Relaxed structures: amorphous Ge46In6Se48

A learned potential made each cell by melting and quenching, and DFT then relaxed it at 0 K.

A cell of the glass, with its volume free (Ge46In6Se48), relaxed in r2SCAN+rVV10:
100
Lattice="13.7858 0 0 0 13.7858 0 0 0 13.7858" pbc="T T T"
Ge 8.39 5.449 0.085
Se 6.745 10.773 0.543
Se 13.567 11.69 0.524
Ge 1.209 9.635 0.759
Se 4.312 0.397 0.885
Ge 8.998 1.816 0.881
Se 7.347 3.567 1.235
Se 1.23 2.187 1.337
Ge 10.694 6.009 1.279
Ge 0.198 4.336 1.508
Se 2.916 10.951 1.942
Se 11.695 3.883 1.961
Ge 7.27 6.774 1.979
Se 3.709 7.792 2.026
Ge 7.767 9.257 2.133
Se 10.156 9.446 2.076
Ge 6.341 13.528 2.326
Se 11.838 0.135 2.367
Ge 1.23 12.761 2.401
Se 3.584 4.123 2.533
Se 13.766 8.792 2.784
Ge 5.073 6.035 2.975
Ge 9.487 0.574 3.065
Ge 10.903 7.458 3.408
Ge 1.438 5.144 3.475
Ge 0.004 11.061 3.837
Se 6.229 1.653 4.049
Se 8.75 6.158 4.043
Ge 2.056 7.688 4.006
Se 5.4 11.784 4.007
Ge 7.479 10.592 4.177
In 12.576 1.811 4.299
Se 9.988 2.395 4.626
Ge 9.214 12.364 4.594
Se 2.928 0.278 4.901
In 3.899 2.75 4.859
Ge 11.652 11.64 5.015
Se 0.651 3.516 5.133
Ge 5.255 6.323 5.445
Se 4.571 8.607 5.798
Se 1.44 10.547 5.785
Ge 5.65 13.644 5.825
Ge 7.608 6.869 6.059
Ge 6.899 9.277 6.193
Se 0.235 6.918 6.287
Se 12.481 13.661 6.35
Se 11.416 9.688 6.411
Se 3.796 4.793 6.544
In 1.245 13.132 6.63
Se 8.267 13.235 6.627
Se 7.329 3.253 6.796
Ge 9.394 1.831 7.046
Ge 13.631 9.141 7.023
Se 10.794 4.677 7.313
Ge 8.483 5.112 7.573
Se 4.471 11.399 7.854
Se 5.031 1.641 8.314
Ge 2.601 2.33 8.441
Ge 6.686 10.446 8.444
In 0.159 5.79 8.598
Ge 2.944 8.666 9.16
Se 0.566 9.717 9.237
Ge 4.275 13.367 9.158
Se 1.863 13.698 9.152
Se 6.082 8.105 9.28
Se 10.144 10.698 9.349
Se 13.32 3.391 9.509
Ge 8.773 7.893 9.501
Se 11.918 7.173 9.661
Se 10.209 0.439 9.972
In 10.862 4.694 9.997
Se 8.186 5.411 9.959
Ge 8.178 12.087 9.966
Se 2.217 6.399 10.071
Ge 4.35 4.968 10.271
Se 2.982 2.877 10.91
Se 13.192 12.42 10.881
Ge 8.472 1.903 10.95
Se 5.19 12.99 11.28
Ge 13.091 8.573 11.406
Ge 10.945 10.01 11.478
Ge 5.799 8.694 11.615
Ge 0.705 3.463 11.658
Se 3.405 9.295 11.686
Se 9.025 8.442 12.014
Ge 7.515 10.478 11.984
Ge 11.304 13.473 11.968
Se 10.222 3.33 12.163
Ge 5.562 1.419 12.636
Ge 1.073 12.978 12.611
Se 4.42 5.265 12.815
Se 7.882 0.382 12.978
Se 12.019 6.499 13.049
Ge 0.118 1.502 13.122
Se 10.21 11.624 13.068
Ge 0.433 5.533 13.175
In 2.511 7.244 13.296
Ge 6.114 6.913 13.379
Ge 3.61 12.063 13.406
Ge 11.451 1.588 13.657

A cell of the glass, with its volume free (Ge46In6Se48), relaxed in r2SCAN+rVV10:
100
Lattice="13.7565 0 0 0 13.7565 0 0 0 13.7565" pbc="T T T"
Ge 5.189 4.299 0.141
Se 6.015 2.02 0.291
Ge 0.101 0.725 0.673
Se 1.333 12.32 0.736
Se 7.285 5.305 0.827
Ge 9.184 8.428 0.842
Ge 8.044 3.066 1.004
Se 13.678 6.618 1.235
Ge 12.836 4.384 1.457
Ge 8.507 12.949 1.492
Se 7.859 10.486 1.562
Ge 1.418 3.453 1.71
Ge 3.583 4.649 2.093
Se 2.477 8.887 2.339
In 4.06 0.452 2.386
Se 10.805 12.729 2.439
In 11.634 1.808 2.775
Se 11.4 9.033 2.805
Ge 3.805 10.945 2.983
Se 1.345 1.504 3.196
Ge 3.639 6.949 3.2
Se 8.622 2.301 3.266
Se 5.94 7.527 3.425
Se 10.936 5.027 3.663
Se 7.18 12.973 3.661
Se 4.661 3.367 3.81
Ge 10.381 10.899 3.935
Ge 0.222 10.269 4.006
Ge 5.572 9.685 4.457
Se 0.972 4.929 4.616
In 10.814 7.39 4.726
Ge 7.881 10.764 4.674
Ge 9.075 4.097 4.922
Se 2.232 11.471 5.019
Ge 2.696 2.476 5.159
Ge 8.472 0.633 5.287
Ge 2.315 6.737 5.343
Se 4.351 0.349 5.64
Se 8.571 8.169 5.668
Se 12.17 1.413 5.767
Ge 7.337 5.968 5.791
Ge 0.65 8.54 5.848
Se 11.955 11.162 5.758
Ge 12.864 4.799 6.255
Ge 10.774 13.289 6.486
Ge 10.687 3.106 6.728
Se 12.531 7.288 6.777
Ge 6.479 0.99 6.87
Ge 5.102 9.17 6.863
Se 8.154 11.77 6.936
Ge 3.171 10.709 7.153
Se 6.02 3.379 7.32
Se 3.114 6.101 7.608
Ge 5.478 6.752 7.571
Se 1.215 0.336 7.667
Ge 3.013 3.545 7.656
Ge 3.366 13.149 7.715
Se 8.975 5.641 7.78
Se 1.212 9.604 7.993
Se 0.555 3.869 8.117
Se 9.214 1.699 8.197
Ge 6.733 10.401 8.267
Ge 7.974 3.688 8.669
Ge 5.4 0.023 8.946
Ge 11.253 13.175 9.07
Se 8.437 8.997 9.335
Se 12.321 11.078 9.621
Ge 1.385 1.05 10.003
Se 5.745 11.679 10.009
Ge 3.321 2.834 10.144
Ge 5.456 6.531 10.125
Se 12.957 6.765 10.201
Ge 12.65 1.084 10.349
Se 11.632 3.289 10.253
In 1.684 7.804 10.285
Se 9.229 13.038 10.368
Se 4.23 8.576 10.538
Ge 0.168 4.409 10.566
Ge 9.65 5.711 10.734
Se 5.212 1.485 10.784
In 10.011 10.632 10.818
Se 2.11 12.625 10.877
Se 7.857 3.931 10.995
Ge 7.67 7.278 10.955
Ge 4.207 4.768 11.58
Ge 0.054 11.693 12.157
Se 2.326 5.97 12.323
Se 12.24 0.165 12.5
Se 1.174 9.236 12.501
In 12.58 7.489 12.783
Ge 6.947 10.813 12.927
Ge 11.64 3.698 12.991
Se 6.997 8.272 13.046
Se 10.393 5.806 13.145
Ge 3.546 8.38 13.144
Se 10.898 9.62 13.077
Ge 3.347 13.166 13.184
Se 1.76 2.267 13.364
Se 4.537 10.933 13.587
Se 9.945 2.069 13.671

A cell of the glass, with its volume free (Ge46In6Se48), relaxed in r2SCAN+rVV10:
100
Lattice="13.736 0 0 0 13.736 0 0 0 13.736" pbc="T T T"
Ge 0.437 3.327 0.262
Ge 4.332 10.082 0.542
Se 4.869 7.523 0.714
Se 2.495 1.988 1.078
Ge 10.597 2.789 1.065
Ge 7.462 0.251 1.327
Ge 11.693 6.807 1.278
Ge 9.605 8.074 1.44
Ge 1.452 13.565 1.445
Se 8.074 6.173 1.642
Se 6.376 10.953 1.739
Ge 11.957 11.584 1.747
Ge 0.078 7.942 1.802
Se 12.912 0.064 2.119
Ge 11.563 4.664 2.481
Se 0.17 4.12 2.736
Ge 1.764 6.287 2.657
Ge 6.186 7.245 2.693
Se 9.399 1.487 2.751
Se 9.833 11.882 2.827
Se 5.728 1.336 2.934
Se 3.008 9.073 3.157
Ge 13.079 9.854 3.156
Ge 9.438 9.605 3.36
Ge 2.71 12.816 3.44
Ge 6.903 9.482 3.53
Se 5.105 5.459 3.833
Ge 5.272 12.676 4.011
Ge 1.52 10.742 4.14
Ge 7.547 2.388 4.21
Se 10.309 4.577 4.537
Se 11.39 8.94 4.621
Se 3.046 2.976 5.001
Se 0.918 6.904 5.017
Se 12.314 1.086 5.3
Ge 2.26 0.665 5.362
Ge 6.903 4.665 5.407
Ge 3.031 8.178 5.435
Se 5.793 10.018 5.505
Ge 8.178 12.231 6.013
Se 8.171 1.157 6.228
In 1.522 4.727 6.313
Se 4.371 13.691 6.286
In 10.364 6.338 6.519
Se 1.955 10.116 6.483
In 10.55 2.465 6.624
Ge 5.25 7.47 6.553
Se 8.535 8.213 6.64
Ge 4.869 3.601 6.789
Ge 0.299 0.843 6.894
Se 10.58 11.616 6.973
Se 12.973 4.417 7.466
Se 3.607 5.476 7.727
Ge 10.241 9.34 7.829
In 4.281 11.469 7.787
Se 12.028 7.805 7.897
Se 0.461 12.466 7.908
Se 9.234 4.398 7.978
Se 6.97 12.194 8.146
Se 5.303 9.047 8.52
Se 4.729 2.125 8.697
Ge 13.474 2.44 8.688
Se 11.322 1.4 9.09
Ge 6.534 5.727 9.273
Ge 1.708 8.932 9.331
Ge 10.282 12.313 9.416
Se 0.978 6.551 9.831
Ge 12.81 12.248 9.858
Se 9.511 9.95 10.046
Ge 10.625 5.07 10.051
Se 3.29 12.267 10.073
Ge 6.221 3.343 10.191
Se 13.385 9.899 10.265
Ge 7.861 12.896 10.378
Ge 4.02 8.719 10.576
Ge 2.555 4.567 10.663
Se 8.47 6.34 10.733
Ge 7.932 1.625 10.752
Se 0.65 2.782 10.794
Ge 10.137 2.745 11.073
Se 4.927 6.492 11.117
Ge 5.416 12.356 11.24
Ge 11.137 9.093 11.867
Se 5.642 9.969 12.006
Ge 13.061 13.191 12.166
In 0.377 6.797 12.339
Ge 3.325 1.227 12.441
Se 5.294 3.264 12.531
Ge 11.322 1.262 12.797
In 7.048 7.192 12.837
Se 11.815 5.717 12.896
Se 9.761 13.105 12.898
Ge 11.547 11.414 13.028
Se 1.542 12.679 12.955
Ge 7.292 1.958 13.14
Se 2.132 5.052 13.285
Se 8.778 9.216 13.273
Se 8.933 3.812 13.414
Se 4.912 13.278 13.449
Se 0.705 9.06 13.524

A cell of the glass, with its volume free (Ge46In6Se48), relaxed in r2SCAN+rVV10:
100
Lattice="13.9666 0 0 0 13.9666 0 0 0 13.9666" pbc="T T T"
Ge 7.439 0.181 0.271
Ge 9.797 3.172 0.387
Se 12.102 6.388 0.588
Se 5.181 13.527 0.603
Se 6.246 6.053 0.661
Ge 13.678 8.237 0.879
Ge 9.258 8.281 0.953
Se 7.028 9.589 1.095
Ge 8.704 5.734 1.156
Se 13.65 11.727 1.168
Ge 11.958 13.298 1.637
Se 1.309 4.696 1.785
Se 8.617 1.43 1.857
Ge 9.88 11.972 2.016
Se 5.196 2.983 2.075
Se 11.501 3.02 2.199
Ge 1.461 7.037 2.213
Ge 5.973 7.819 2.335
Se 1.148 1.303 2.371
Ge 12.843 4.978 2.389
Ge 10.674 9.67 2.447
Ge 4.741 0.724 2.684
Ge 13.185 9.891 2.776
Ge 3.656 7.624 3.137
Ge 13.044 0.638 3.466
Se 8.55 5.375 3.703
Ge 2.608 13.516 3.678
Ge 2.334 3.005 3.935
Ge 5.402 10.401 4.131
Ge 8.601 12.572 4.079
In 6.189 4.018 4.219
Se 3.134 9.717 4.181
Ge 7.498 7.498 4.281
Ge 6.441 13.798 4.265
Se 0.551 7.396 4.46
Ge 9.403 9.05 4.477
Se 4.116 5.865 4.661
Ge 12.806 5.698 4.824
Se 13.845 12.609 4.818
Se 10.306 13.797 5.243
Se 0.471 3.845 5.451
Se 4.959 12.316 5.483
Ge 12.963 1.931 5.644
Se 8.376 10.814 5.725
Ge 11.596 11.54 5.691
Se 2.567 0.977 5.759
Se 6.72 1.613 5.778
Se 10.866 3.317 5.884
Se 10.87 7.919 6.021
Ge 7.043 7.156 6.71
Ge 0.447 0.041 6.828
Ge 6.353 4.771 6.826
In 9.045 1.419 7.096
Se 4.038 4.142 7.441
Se 3.478 8.31 7.611
Ge 9.274 7.304 7.697
Ge 2.237 6.039 7.918
Se 11.815 12.041 8.056
Ge 11.587 3.761 8.196
Se 2.121 11.445 8.31
Se 7.789 3.629 8.521
Ge 5.67 8.112 8.491
Se 13.704 7.922 8.593
Se 11.134 1.47 8.801
Ge 0.015 4.502 8.771
Ge 9.644 5.146 8.922
Se 8.201 13.322 9.008
In 13.591 10.519 9.106
Se 4.527 0.39 9.173
Se 0.943 2.232 9.228
Se 5.542 10.446 9.282
Se 9.276 8.979 9.387
In 3.492 2.807 9.661
Ge 3.2 9.803 9.78
Ge 2.528 13.151 10.095
Ge 3.257 6.088 10.329
Se 5.667 6.534 10.274
Ge 0.096 0.023 10.418
Ge 6.425 13.524 10.582
Ge 12.882 7.344 10.769
In 9.769 0.632 10.931
Se 13.182 5.024 11.048
Ge 10.417 7.719 11.081
Se 9.342 5.59 11.263
Se 11.289 12.64 11.643
Ge 2.58 8.054 11.653
Se 13.894 10.81 11.684
Ge 5.879 11.286 11.745
Se 3.552 4.207 11.84
Se 3.447 11.722 11.825
Se 7.358 1.378 12.043
Ge 0.278 8.58 12.408
Se 11.367 2.246 12.512
Se 0.632 0.254 12.798
Ge 6.351 8.13 12.902
Se 10.23 9.212 12.916
In 0.705 3.305 13.021
Ge 12.223 0.129 13.275
Se 3.956 8.694 13.438
Se 8.663 12.151 13.904

A cell of the glass, with its volume free (Ge46In6Se48), relaxed in r2SCAN+rVV10:
100
Lattice="13.8147 0 0 0 13.8147 0 0 0 13.8147" pbc="T T T"
Ge 4.306 2.359 0.29
Ge 8.277 2.169 1.038
Se 5.701 9.477 1.001
Se 0.295 12.955 0.965
Se 5.122 5.972 1.133
Se 10.259 0.884 1.179
Ge 6.152 0.921 1.266
Se 0.747 6.494 1.401
Se 13.521 2.864 1.509
Ge 7.15 7.484 1.476
Ge 2.555 12.871 1.735
In 3.208 8.226 1.797
Ge 10.777 4.163 1.913
Se 11.063 6.721 2.1
Ge 11.036 11.506 2.238
Se 8.224 4.202 2.261
Se 9.166 9.799 2.289
Ge 3.238 3.073 2.387
Se 13.064 9.813 2.384
Ge 1.151 4.421 2.49
In 6.891 11.075 2.67
Se 2.299 1.008 3.283
Se 5.967 13.462 3.285
Ge 13.219 7.331 3.385
Se 2.746 11.118 3.362
Ge 0.482 10.919 4.145
Se 4.802 3.603 4.156
In 9.77 7.668 4.161
Ge 10.622 3.792 4.545
Se 7.439 6.489 4.591
Se 3.826 7.869 4.615
Se 0.763 4.784 4.818
Se 13.522 13.069 4.791
Se 9.138 13.211 4.845
Se 8.392 3.046 5.344
In 3.258 5.385 5.29
Se 10.774 9.843 5.311
Se 6.392 10.344 5.32
Ge 4.03 1.158 5.371
Ge 5.945 8.017 5.713
Se 12.058 2.191 5.832
Se 10.796 5.758 6.036
Se 0.711 9.512 6.046
In 8.695 11.094 6.449
Ge 10.57 0.267 6.491
Ge 8.439 5.262 6.792
Se 2.273 2.174 6.855
Se 3.648 12.553 6.94
Ge 12.45 10.194 7.012
Ge 12.563 12.656 6.995
Ge 8.796 1.767 7.406
Se 6.442 1.263 7.533
Se 3.954 5.563 7.843
Ge 5.997 12.569 7.812
Ge 5.775 7.227 8.069
Se 8.943 8.125 8.099
In 11.857 3.457 8.22
Ge 2.484 7.72 8.155
Ge 2.41 0.283 8.316
Se 4.498 9.114 8.922
Se 9.455 11.693 8.869
Ge 0.099 13.37 8.973
Se 9.391 3.322 9.052
Se 12.485 9.121 9.072
Ge 5.408 2.955 9.373
Se 12.776 5.456 9.439
Ge 7.662 6.592 9.644
Ge 10.152 9.499 9.694
Se 13.243 1.752 9.781
Ge 1.271 4.688 9.791
Ge 3.931 1.011 10.149
Se 2.312 11.205 10.163
Se 5.381 12.809 10.215
Se 1.641 7.169 10.406
Ge 0.224 12.031 11.065
Se 6.951 2.062 11.171
Se 4.8 5.08 11.21
Se 7.121 8.64 11.172
Ge 7.61 13.479 11.334
Ge 4.65 8.377 11.381
Se 11.108 12.563 11.761
Se 12.456 7.885 12.131
Ge 3.451 10.509 12.131
Se 9.401 5.279 12.22
Ge 12.663 1.898 12.258
Se 1.555 4.112 12.315
Ge 10.312 8.926 12.252
Ge 2.947 6.385 12.437
Ge 3.045 0.906 12.48
Ge 10.297 0.988 12.46
Ge 0.639 0.181 12.611
Ge 13.344 10.11 12.587
Ge 7.872 3.561 12.874
Ge 8.401 7.418 12.976
Ge 13.037 4.281 13.183
Ge 5.586 4.325 13.318
Ge 3.942 12.616 13.389
Se 1.706 9.527 13.505
Ge 11.194 10.964 13.516
Se 6.405 12.823 13.621

A cell of the glass, with its volume free (Ge46In6Se48), relaxed in r2SCAN+rVV10:
100
Lattice="13.8341 0 0 0 13.8341 0 0 0 13.8341" pbc="T T T"
Ge 2.684 1.758 0.027
In 7.218 12.689 0.287
Ge 2.564 11.652 0.412
Se 12.786 1.982 0.585
Ge 4.369 3.528 0.609
Ge 10.674 13.248 0.662
Se 8.707 1.125 0.788
Se 9.151 11.058 0.762
Se 2.714 5.22 1.129
Ge 13.24 10.19 1.136
Se 1.066 8.462 1.182
Se 0.489 12.302 1.4
Ge 4.443 10.32 1.598
Ge 10.962 3.572 1.669
Se 5.42 12.681 2.113
Se 12.786 5.402 2.172
Se 2.072 1.204 2.278
Ge 8.152 6.043 2.287
Se 10.025 7.615 2.34
Se 5.732 3.046 2.492
In 0.296 3.175 2.78
Ge 5.766 6.472 3.148
Se 8.954 4.028 3.289
Ge 9.484 10.163 3.393
Se 12.156 10.334 3.368
Ge 3.102 5.968 3.472
Ge 1.32 7.88 3.502
Se 9.275 12.962 3.685
Ge 11.492 6.503 3.959
Ge 6.887 13.599 4.018
In 3.802 2.383 4.098
Ge 12.816 13.599 4.124
Se 6.557 8.607 4.242
Se 2.716 9.812 4.317
Se 12.47 2.208 4.675
Se 1.936 4.137 4.749
Ge 13.014 8.374 4.701
Se 3.557 13.572 4.787
Ge 6.025 5.326 5.416
Ge 10.478 4.688 5.472
Ge 1.163 13.311 5.506
Se 6.468 11.679 5.722
Se 9.76 9.759 6.09
Ge 1.375 10.905 6.108
Ge 9.693 13.38 6.074
Ge 9.478 2.091 6.243
Ge 8.028 8.14 6.233
In 4.648 9.022 6.161
Ge 8.318 5.673 6.279
Se 11.972 12.736 6.325
Se 5.201 3.223 6.374
Ge 13.807 6.033 6.769
Se 4.317 6.45 6.818
Ge 4.654 12.793 6.797
Ge 13.24 9.538 7.031
In 13.309 2.236 7.228
Ge 7.022 1.796 7.337
Ge 8.493 11.586 7.437
Se 1.374 0.548 7.601
Se 11.511 6.343 7.671
Se 3.325 10.975 7.703
Se 1.201 7.934 7.975
Se 6.715 8.889 8.134
Se 10.91 2.201 8.268
Se 0.854 4.327 8.352
Se 5.312 0.381 8.518
Se 8.084 5.502 8.708
Ge 5.734 6.719 9.047
Ge 7.199 3.272 9.354
Se 13.442 11.822 9.447
In 9.493 13.668 9.552
Ge 10.964 4.985 9.724
Se 10.666 9.25 9.764
Se 4.051 8.654 10.207
Ge 13.448 5.237 10.292
Ge 0.372 7.67 10.313
Ge 12.893 9.818 10.596
Se 13.808 1.426 10.695
Se 5.273 3.804 10.69
Se 8.972 2.515 10.808
Ge 10.484 7.152 11.093
Ge 4.237 11.115 11.125
Ge 13.561 12.979 11.675
Se 6.828 13.5 11.704
Ge 2.313 8.104 11.991
Ge 9.652 10.731 12.006
Se 10.892 13.076 11.955
Se 8.239 7.44 12.14
Se 1.939 10.576 12.102
Se 0.906 4.761 12.274
Ge 4.893 7.719 12.425
Ge 7.556 1.759 12.605
Ge 0.56 2.459 12.722
Ge 6.285 3.909 12.892
Se 12.038 7.432 12.927
Ge 11.884 9.81 12.867
Se 3.387 13.516 12.892
Se 5.542 10.073 13.119
Se 10.225 4.351 13.295
Ge 8.197 5.525 13.621
